Relaxed structures from a DFT study of NO adsorbed on fluorinated monoclinic HfO2(-111), with 18.3 F per nm²

They can include metastable forms and reference structures, such as a clean host or a free molecule. Learned potentials proposed many of the starting structures, and made any amorphous part.

A slab (F48Hf36NO49, net moment 1 μB), relaxed in r2SCAN+rVV10 with the first 48 atoms held:
134
Lattice="11.8704 0 0 -4.9449 11.0328 0 0 0 28" pbc="T T F"
F 9.338 1.95 5.002
F 3.736 5.632 5
F -1.868 9.308 5
F 6.496 1.331 5.55
F 0.893 5.012 5.549
F 7.156 8.689 5.55
F 2.478 2.905 5.79
F 8.741 6.584 5.793
F 3.136 10.257 5.793
F -0.059 2.375 5.91
F 6.208 6.051 5.912
F 0.603 9.726 5.913
F 7.902 3.656 6.112
F 2.297 7.333 6.113
F -3.308 11.009 6.113
F 10.588 0.273 6.436
F 4.982 3.952 6.436
F -0.624 7.63 6.437
O 4.238 0.622 6.831
Hf 9.644 2.478 6.787
O -1.368 4.301 6.831
Hf 4.039 6.155 6.787
O 4.898 7.978 6.832
Hf -1.566 9.832 6.787
Hf 6.326 0.195 7.047
Hf 0.721 3.875 7.045
Hf 6.986 7.552 7.046
Hf 3.796 2.488 7.232
Hf -1.809 6.166 7.234
Hf 4.457 9.844 7.234
F 8.348 0.873 7.5
F 2.743 4.551 7.499
F -2.862 8.229 7.502
Hf 0.484 0.349 7.714
Hf 6.749 4.027 7.713
Hf 1.143 7.705 7.713
F 1.806 2.053 7.871
O 5.873 2.157 7.941
F 8.072 5.729 7.873
O 0.267 5.835 7.941
F 2.467 9.407 7.875
O 6.533 9.512 7.942
O -0.677 2.062 8.205
O 5.588 5.74 8.205
O -0.017 9.419 8.206
O 8.494 3.226 8.455
O 2.889 6.904 8.455
O -2.716 10.583 8.455
O 3.811 2.914 9.18
O -1.792 6.588 9.171
O 4.471 10.273 9.169
O 6.597 0.209 9.483
O 1.004 3.882 9.493
O 7.26 7.554 9.472
O 0.211 0.253 9.815
O 6.475 3.929 9.818
O 0.873 7.602 9.816
Hf 5.497 1.978 10.107
Hf -0.1 5.649 10.092
Hf 6.163 9.326 10.085
O 4.208 0.419 10.28
Hf -0.289 2.314 10.297
O -1.394 4.098 10.266
Hf 5.974 5.99 10.294
O 4.868 7.775 10.257
Hf 0.368 9.669 10.295
O 9.634 1.686 10.537
Hf 8.53 3.47 10.513
O 4.028 5.363 10.539
Hf 2.927 7.151 10.508
O -1.579 9.035 10.528
Hf -2.683 10.818 10.51
Hf 8.345 0.133 10.712
Hf 2.752 3.803 10.739
Hf -2.866 7.484 10.711
O 1.768 1.844 10.989
O 8.029 5.529 10.984
O 2.417 9.211 10.981
O 7.249 1.908 11.337
O -3.972 9.252 11.322
O 1.646 5.578 11.352
O -1.172 6.541 11.635
O 5.09 10.213 11.633
O 4.425 2.856 11.677
O -0.254 2.566 12.347
O 6.017 6.262 12.343
O 0.393 9.907 12.35
O 8.909 3.728 12.612
O 3.308 7.42 12.596
O -2.324 11.029 12.605
O 3.033 10.975 12.849
F 0.16 0.054 12.932
O 2.364 3.609 12.888
F 6.429 3.749 12.941
O -3.233 7.307 12.851
F 0.83 7.412 12.934
Hf 1.489 1.747 13.071
Hf 7.757 5.447 13.079
Hf 2.15 9.122 13.082
F 5.526 1.204 13.32
F -0.112 4.909 13.318
F 6.161 8.585 13.316
Hf 4.462 3.291 13.64
Hf -1.163 6.967 13.577
Hf 5.104 10.637 13.571
Hf 1.926 5.596 13.71
Hf -3.678 9.27 13.747
Hf 7.545 1.903 13.755
O 9.639 1.479 13.936
O 4.008 5.181 13.884
Hf -1.399 3.31 14.04
Hf 4.858 6.999 14.024
O -1.595 8.833 13.978
Hf -0.745 10.657 14.03
F 3.277 1.741 14.303
F -2.361 5.51 14.378
F 3.914 9.175 14.377
F 0.362 2.136 14.69
F 6.592 5.789 14.684
F 1.003 9.49 14.691
F 8.375 3.364 14.926
F 2.714 7.062 14.892
F -2.894 10.737 14.924
F 5.9 2.819 15
F 0.149 6.579 15.019
F 6.43 10.234 15.015
F 7.436 0.729 15.24
F 1.722 4.498 15.247
F 8.014 8.116 15.238
F 4.529 0.172 15.815
F -1.062 3.84 15.82
F 5.16 7.477 15.824
N 3.827 3.575 16.221
O 3.396 2.808 16.941

A slab (F48Hf36NO49, net moment 1 μB), relaxed in r2SCAN+rVV10 with the first 48 atoms held:
134
Lattice="11.8704 0 0 -4.9449 11.0328 0 0 0 28" pbc="T T F"
F 9.338 1.95 5.002
F 3.736 5.632 5
F -1.868 9.308 5
F 6.496 1.331 5.55
F 0.893 5.012 5.549
F 7.156 8.689 5.55
F 2.478 2.905 5.79
F 8.741 6.584 5.793
F 3.136 10.257 5.793
F -0.059 2.375 5.91
F 6.208 6.051 5.912
F 0.603 9.726 5.913
F 7.902 3.656 6.112
F 2.297 7.333 6.113
F -3.308 11.009 6.113
F 10.588 0.273 6.436
F 4.982 3.952 6.436
F -0.624 7.63 6.437
O 4.238 0.622 6.831
Hf 9.644 2.478 6.787
O -1.368 4.301 6.831
Hf 4.039 6.155 6.787
O 4.898 7.978 6.832
Hf -1.566 9.832 6.787
Hf 6.326 0.195 7.047
Hf 0.721 3.875 7.045
Hf 6.986 7.552 7.046
Hf 3.796 2.488 7.232
Hf -1.809 6.166 7.234
Hf 4.457 9.844 7.234
F 8.348 0.873 7.5
F 2.743 4.551 7.499
F -2.862 8.229 7.502
Hf 0.484 0.349 7.714
Hf 6.749 4.027 7.713
Hf 1.143 7.705 7.713
F 1.806 2.053 7.871
O 5.873 2.157 7.941
F 8.072 5.729 7.873
O 0.267 5.835 7.941
F 2.467 9.407 7.875
O 6.533 9.512 7.942
O -0.677 2.062 8.205
O 5.588 5.74 8.205
O -0.017 9.419 8.206
O 8.494 3.226 8.455
O 2.889 6.904 8.455
O -2.716 10.583 8.455
O 3.812 2.914 9.179
O -1.792 6.588 9.17
O 4.472 10.273 9.169
O 6.598 0.208 9.483
O 1.004 3.882 9.492
O 7.26 7.554 9.473
O 0.211 0.253 9.815
O 6.475 3.929 9.818
O 0.873 7.603 9.816
Hf 5.498 1.978 10.104
Hf -0.1 5.649 10.091
Hf 6.163 9.326 10.086
O 4.209 0.42 10.278
Hf -0.289 2.314 10.297
O -1.394 4.098 10.265
Hf 5.974 5.989 10.295
O 4.868 7.776 10.259
Hf 0.368 9.669 10.295
O 9.635 1.686 10.537
Hf 8.531 3.471 10.513
O 4.028 5.363 10.539
Hf 2.927 7.151 10.508
O -1.579 9.036 10.529
Hf -2.682 10.819 10.511
Hf 8.345 0.133 10.712
Hf 2.751 3.802 10.736
Hf -2.866 7.485 10.711
O 1.768 1.845 10.99
O 8.028 5.529 10.984
O 2.418 9.21 10.981
O 7.248 1.907 11.336
O -3.971 9.253 11.323
O 1.645 5.578 11.351
O -1.173 6.542 11.635
O 5.09 10.213 11.633
O 4.426 2.857 11.673
O -0.253 2.567 12.348
O 6.016 6.261 12.344
O 0.394 9.909 12.35
O 2.623 0.003 12.606
O 8.91 3.728 12.611
O 3.305 7.415 12.599
O 3.033 10.975 12.848
F 0.161 0.055 12.933
O 2.366 3.611 12.884
F 6.429 3.748 12.936
O -3.234 7.306 12.85
F 0.829 7.413 12.932
Hf 1.491 1.749 13.076
Hf 7.758 5.446 13.079
Hf 2.149 9.123 13.081
F 5.524 1.205 13.32
F -0.112 4.91 13.316
F 6.161 8.584 13.316
Hf 4.461 3.287 13.635
Hf -1.164 6.967 13.576
Hf 5.104 10.638 13.572
Hf 1.926 5.596 13.707
Hf -3.679 9.269 13.747
Hf 7.545 1.904 13.753
O 9.637 1.48 13.937
O 4.012 5.177 13.891
Hf -1.399 3.311 14.04
Hf 4.858 6.998 14.022
O -1.596 8.835 13.976
Hf -0.747 10.659 14.034
F 3.277 1.752 14.313
F -2.361 5.511 14.378
F 3.914 9.174 14.375
F 0.355 2.134 14.69
F 6.592 5.785 14.685
F 1.003 9.489 14.69
F 8.373 3.366 14.924
F 2.715 7.055 14.897
F -2.896 10.739 14.921
F 5.899 2.825 14.998
F 0.149 6.579 15.018
F 6.428 10.232 15.015
F 7.431 0.731 15.239
F 1.72 4.492 15.239
F 8.012 8.114 15.237
F 4.527 0.163 15.817
F -1.065 3.844 15.819
F 5.159 7.475 15.824
N 3.819 3.572 16.26
O 4.176 4.454 16.884

A slab (F48Hf36NO49, net moment 1 μB), relaxed in r2SCAN+rVV10 with the first 48 atoms held:
134
Lattice="11.8704 0 0 -4.9449 11.0328 0 0 0 28" pbc="T T F"
F 9.338 1.95 5.002
F 3.736 5.632 5
F -1.868 9.308 5
F 6.496 1.331 5.55
F 0.893 5.012 5.549
F 7.156 8.689 5.55
F 2.478 2.905 5.79
F 8.741 6.584 5.793
F 3.136 10.257 5.793
F -0.059 2.375 5.91
F 6.208 6.051 5.912
F 0.603 9.726 5.913
F 7.902 3.656 6.112
F 2.297 7.333 6.113
F -3.308 11.009 6.113
F 10.588 0.273 6.436
F 4.982 3.952 6.436
F -0.624 7.63 6.437
O 4.238 0.622 6.831
Hf 9.644 2.478 6.787
O -1.368 4.301 6.831
Hf 4.039 6.155 6.787
O 4.898 7.978 6.832
Hf -1.566 9.832 6.787
Hf 6.326 0.195 7.047
Hf 0.721 3.875 7.045
Hf 6.986 7.552 7.046
Hf 3.796 2.488 7.232
Hf -1.809 6.166 7.234
Hf 4.457 9.844 7.234
F 8.348 0.873 7.5
F 2.743 4.551 7.499
F -2.862 8.229 7.502
Hf 0.484 0.349 7.714
Hf 6.749 4.027 7.713
Hf 1.143 7.705 7.713
F 1.806 2.053 7.871
O 5.873 2.157 7.941
F 8.072 5.729 7.873
O 0.267 5.835 7.941
F 2.467 9.407 7.875
O 6.533 9.512 7.942
O -0.677 2.062 8.205
O 5.588 5.74 8.205
O -0.017 9.419 8.206
O 8.494 3.226 8.455
O 2.889 6.904 8.455
O -2.716 10.583 8.455
O 3.812 2.913 9.176
O -1.793 6.59 9.17
O 4.472 10.271 9.17
O 6.599 0.205 9.482
O 1 3.881 9.486
O 7.26 7.555 9.475
O 0.211 0.253 9.815
O 6.476 3.928 9.817
O 0.872 7.604 9.815
Hf 5.501 1.975 10.097
Hf -0.102 5.65 10.09
Hf 6.163 9.326 10.087
O 4.211 0.42 10.277
Hf -0.291 2.313 10.297
O -1.395 4.097 10.266
Hf 5.973 5.989 10.296
O 4.869 7.774 10.263
Hf 0.368 9.667 10.297
O 9.633 1.685 10.537
Hf 8.53 3.471 10.514
O 4.026 5.362 10.537
Hf 2.926 7.149 10.51
O -1.579 9.038 10.53
Hf -2.682 10.822 10.512
Hf 8.345 0.131 10.715
Hf 2.744 3.805 10.727
Hf -2.868 7.486 10.713
O 1.766 1.848 10.988
O 8.026 5.53 10.985
O 2.419 9.207 10.986
O 7.248 1.904 11.334
O 1.641 5.578 11.342
O -3.97 9.256 11.325
O -1.175 6.543 11.634
O 5.092 10.214 11.635
O 4.429 2.862 11.66
O -0.255 2.563 12.349
O 6.005 6.244 12.349
O 0.393 9.9 12.352
O 2.635 0.022 12.606
O 8.915 3.73 12.608
O 3.309 7.404 12.602
F 0.165 0.053 12.936
O 2.369 3.616 12.872
F 6.434 3.743 12.927
O -3.238 7.305 12.853
F 0.829 7.406 12.935
O 3.03 10.971 12.851
Hf 1.491 1.754 13.079
Hf 7.757 5.442 13.081
Hf 2.15 9.113 13.086
F 5.512 1.201 13.306
F -0.119 4.908 13.311
F 6.159 8.576 13.318
Hf 4.461 3.285 13.607
Hf -1.167 6.966 13.575
Hf 5.104 10.636 13.573
Hf 1.917 5.587 13.729
Hf 7.535 1.898 13.757
Hf -3.685 9.264 13.759
O 9.629 1.476 13.943
Hf -1.404 3.307 14.039
O 4.004 5.159 13.951
Hf 4.855 6.984 14.031
O -1.601 8.834 13.975
Hf -0.748 10.657 14.031
F 3.27 1.783 14.335
F -2.362 5.511 14.38
F 3.913 9.175 14.377
F 0.35 2.128 14.691
F 6.598 5.792 14.689
F 0.998 9.485 14.692
F 8.357 3.37 14.916
F 2.703 7.065 14.897
F -2.891 10.743 14.917
F 5.876 2.823 14.981
F 0.146 6.573 15.018
F 6.435 10.226 15.014
F 7.411 0.729 15.243
F 1.689 4.472 15.238
F 8.016 8.112 15.249
F 4.529 0.179 15.811
F -1.079 3.834 15.821
F 5.163 7.489 15.822
O 3.846 3.478 16.445
N 3.227 2.752 17.079

A slab (F48Hf36NO49, net moment 1 μB), relaxed in r2SCAN+rVV10 with the first 48 atoms held:
134
Lattice="11.8704 0 0 -4.9449 11.0328 0 0 0 28" pbc="T T F"
F 9.338 1.95 5.002
F 3.736 5.632 5
F -1.868 9.308 5
F 6.496 1.331 5.55
F 0.893 5.012 5.549
F 7.156 8.689 5.55
F 2.478 2.905 5.79
F 8.741 6.584 5.793
F 3.136 10.257 5.793
F -0.059 2.375 5.91
F 6.208 6.051 5.912
F 0.603 9.726 5.913
F 7.902 3.656 6.112
F 2.297 7.333 6.113
F -3.308 11.009 6.113
F 10.588 0.273 6.436
F 4.982 3.952 6.436
F -0.624 7.63 6.437
O 4.238 0.622 6.831
Hf 9.644 2.478 6.787
O -1.368 4.301 6.831
Hf 4.039 6.155 6.787
O 4.898 7.978 6.832
Hf -1.566 9.832 6.787
Hf 6.326 0.195 7.047
Hf 0.721 3.875 7.045
Hf 6.986 7.552 7.046
Hf 3.796 2.488 7.232
Hf -1.809 6.166 7.234
Hf 4.457 9.844 7.234
F 8.348 0.873 7.5
F 2.743 4.551 7.499
F -2.862 8.229 7.502
Hf 0.484 0.349 7.714
Hf 6.749 4.027 7.713
Hf 1.143 7.705 7.713
F 1.806 2.053 7.871
O 5.873 2.157 7.941
F 8.072 5.729 7.873
O 0.267 5.835 7.941
F 2.467 9.407 7.875
O 6.533 9.512 7.942
O -0.677 2.062 8.205
O 5.588 5.74 8.205
O -0.017 9.419 8.206
O 8.494 3.226 8.455
O 2.889 6.904 8.455
O -2.716 10.583 8.455
O 3.812 2.913 9.175
O -1.794 6.59 9.171
O 4.472 10.271 9.17
O 6.6 0.204 9.48
O 1 3.881 9.485
O 7.26 7.555 9.477
O 0.211 0.252 9.816
O 6.476 3.929 9.816
O 0.872 7.604 9.816
Hf 5.502 1.974 10.095
Hf -0.103 5.65 10.09
Hf 6.164 9.327 10.088
O 4.211 0.42 10.273
Hf -0.29 2.312 10.298
O -1.395 4.098 10.267
Hf 5.973 5.989 10.298
O 4.869 7.775 10.265
Hf 0.367 9.667 10.296
O 9.634 1.685 10.537
Hf 8.53 3.471 10.514
O 4.026 5.361 10.538
Hf 2.926 7.149 10.51
O -1.58 9.039 10.531
Hf -2.682 10.823 10.513
Hf 8.345 0.132 10.713
Hf 2.743 3.804 10.724
Hf -2.867 7.487 10.714
O 1.764 1.848 10.988
O 8.026 5.529 10.987
O 2.42 9.207 10.984
O 7.247 1.904 11.332
O 1.641 5.578 11.343
O -3.969 9.257 11.328
O -1.174 6.544 11.635
O 5.091 10.215 11.635
O 4.429 2.859 11.656
O -0.254 2.563 12.35
O 6.007 6.247 12.351
O 0.393 9.902 12.35
O 2.64 0.032 12.606
O 8.914 3.728 12.608
O 3.305 7.404 12.606
O 3.03 10.974 12.848
F 0.166 0.053 12.936
O 2.369 3.614 12.867
F 6.434 3.742 12.922
O -3.239 7.303 12.854
F 0.83 7.407 12.936
Hf 1.491 1.754 13.083
Hf 7.755 5.441 13.083
Hf 2.149 9.117 13.081
F 5.508 1.203 13.308
F -0.118 4.908 13.311
F 6.155 8.576 13.316
Hf 4.459 3.279 13.6
Hf -1.165 6.965 13.576
Hf 5.103 10.635 13.573
Hf 1.922 5.586 13.722
Hf 7.535 1.9 13.755
Hf -3.689 9.261 13.76
O 9.628 1.476 13.945
O 4.008 5.154 13.935
Hf -1.403 3.306 14.039
Hf 4.854 6.981 14.037
O -1.603 8.834 13.971
Hf -0.749 10.656 14.033
F 3.266 1.795 14.355
F -2.362 5.51 14.38
F 3.906 9.178 14.376
F 0.345 2.124 14.692
F 6.592 5.781 14.692
F 1 9.482 14.689
F 8.355 3.371 14.916
F 2.722 7.045 14.909
F -2.895 10.742 14.914
F 5.874 2.828 14.98
F 0.151 6.573 15.018
F 6.436 10.223 15.013
F 7.407 0.731 15.24
F 1.695 4.465 15.229
F 8.016 8.107 15.248
F 4.523 0.16 15.815
F -1.08 3.835 15.821
F 5.19 7.521 15.813
O 3.873 3.567 16.457
N 4.086 4.552 17.002

A slab (F48Hf36NO49, net moment 1 μB), relaxed in r2SCAN+rVV10 with the first 48 atoms held:
134
Lattice="11.8704 0 0 -4.9449 11.0328 0 0 0 28" pbc="T T F"
F 9.34 1.95 5
F 3.74 5.63 5
F -1.87 9.31 5
F 6.5 1.33 5.55
F 0.89 5.01 5.55
F 7.16 8.69 5.55
F 2.48 2.9 5.79
F 8.74 6.58 5.79
F 3.14 10.26 5.79
F -0.06 2.38 5.91
F 6.21 6.05 5.91
F 0.6 9.73 5.91
F 7.9 3.66 6.11
F 2.3 7.33 6.11
F -3.31 11.01 6.11
F 10.59 0.27 6.44
F 4.98 3.95 6.44
F -0.62 7.63 6.44
O 4.24 0.62 6.83
Hf 9.64 2.48 6.79
O -1.37 4.3 6.83
Hf 4.04 6.16 6.79
O 4.9 7.98 6.83
Hf -1.57 9.83 6.79
Hf 6.33 0.2 7.05
Hf 0.72 3.88 7.04
Hf 6.99 7.55 7.05
Hf 3.8 2.49 7.23
Hf -1.81 6.17 7.23
Hf 4.46 9.84 7.23
F 8.35 0.87 7.5
F 2.74 4.55 7.5
F -2.86 8.23 7.5
Hf 0.48 0.35 7.71
Hf 6.75 4.03 7.71
Hf 1.14 7.7 7.71
F 1.81 2.05 7.87
O 5.87 2.16 7.94
F 8.07 5.73 7.87
O 0.27 5.84 7.94
F 2.47 9.41 7.88
O 6.53 9.51 7.94
O -0.68 2.06 8.2
O 5.59 5.74 8.2
O -0.02 9.42 8.21
O 8.49 3.23 8.46
O 2.89 6.9 8.46
O -2.72 10.58 8.46
O 3.811 2.917 9.168
O -1.794 6.592 9.172
O 4.473 10.269 9.169
O 6.599 0.204 9.476
O 0.992 3.883 9.478
O 7.265 7.559 9.481
O 0.209 0.251 9.814
O 6.474 3.932 9.815
O 0.869 7.606 9.815
Hf 5.502 1.974 10.087
Hf -0.104 5.652 10.096
Hf 6.161 9.329 10.089
O 4.208 0.421 10.266
Hf -0.295 2.312 10.293
O -1.397 4.098 10.271
Hf 5.973 5.99 10.298
O 4.87 7.776 10.265
Hf 0.367 9.668 10.297
O 9.629 1.685 10.53
Hf 8.526 3.47 10.516
O 4.028 5.364 10.538
Hf 2.923 7.15 10.515
O -1.58 9.039 10.54
Hf -2.681 10.828 10.511
Hf 8.342 0.133 10.712
Hf 2.739 3.81 10.711
Hf -2.863 7.483 10.724
O 1.759 1.853 10.982
O 8.028 5.528 10.988
O 2.419 9.209 10.986
O 7.24 1.903 11.328
O 1.64 5.583 11.331
O -3.966 9.256 11.341
O 4.429 2.861 11.635
O 5.09 10.223 11.634
O -1.178 6.537 11.655
O -0.268 2.549 12.347
O 6.01 6.242 12.35
O 0.401 9.926 12.352
O 2.642 0.05 12.607
O 8.905 3.712 12.606
O 3.308 7.408 12.609
O 2.368 3.62 12.847
F 0.169 0.054 12.935
F 6.43 3.732 12.935
O -3.237 7.293 12.866
F 0.828 7.42 12.921
O 3.025 10.982 12.853
Hf 1.487 1.764 13.08
Hf 7.755 5.434 13.084
Hf 2.149 9.121 13.083
F 5.493 1.222 13.316
F -0.098 4.882 13.308
F 6.146 8.587 13.311
Hf 4.442 3.281 13.572
Hf -1.147 6.957 13.599
Hf 5.099 10.644 13.575
Hf -3.685 9.266 13.723
Hf 7.52 1.907 13.76
Hf 1.929 5.579 13.755
O 4.021 5.154 13.944
O -1.598 8.832 13.935
O 9.607 1.48 13.97
Hf -1.411 3.302 14.033
Hf 4.86 6.985 14.04
Hf -0.752 10.66 14.038
F 3.244 1.825 14.376
F -2.341 5.475 14.355
F 3.902 9.19 14.38
F 0.338 2.128 14.688
F 6.608 5.803 14.692
F 0.987 9.461 14.693
F 8.314 3.388 14.914
F 2.75 7.049 14.917
F -2.883 10.722 14.912
F 5.774 2.87 15.012
F 0.267 6.508 14.98
F 6.417 10.252 15.016
F 7.355 0.752 15.247
F 1.8 4.41 15.239
F 7.961 8.143 15.228
F 4.53 0.169 15.813
F -1.084 3.839 15.815
F 5.185 7.515 15.821
O -1.731 7.249 16.47
N -1.516 8.238 17.008
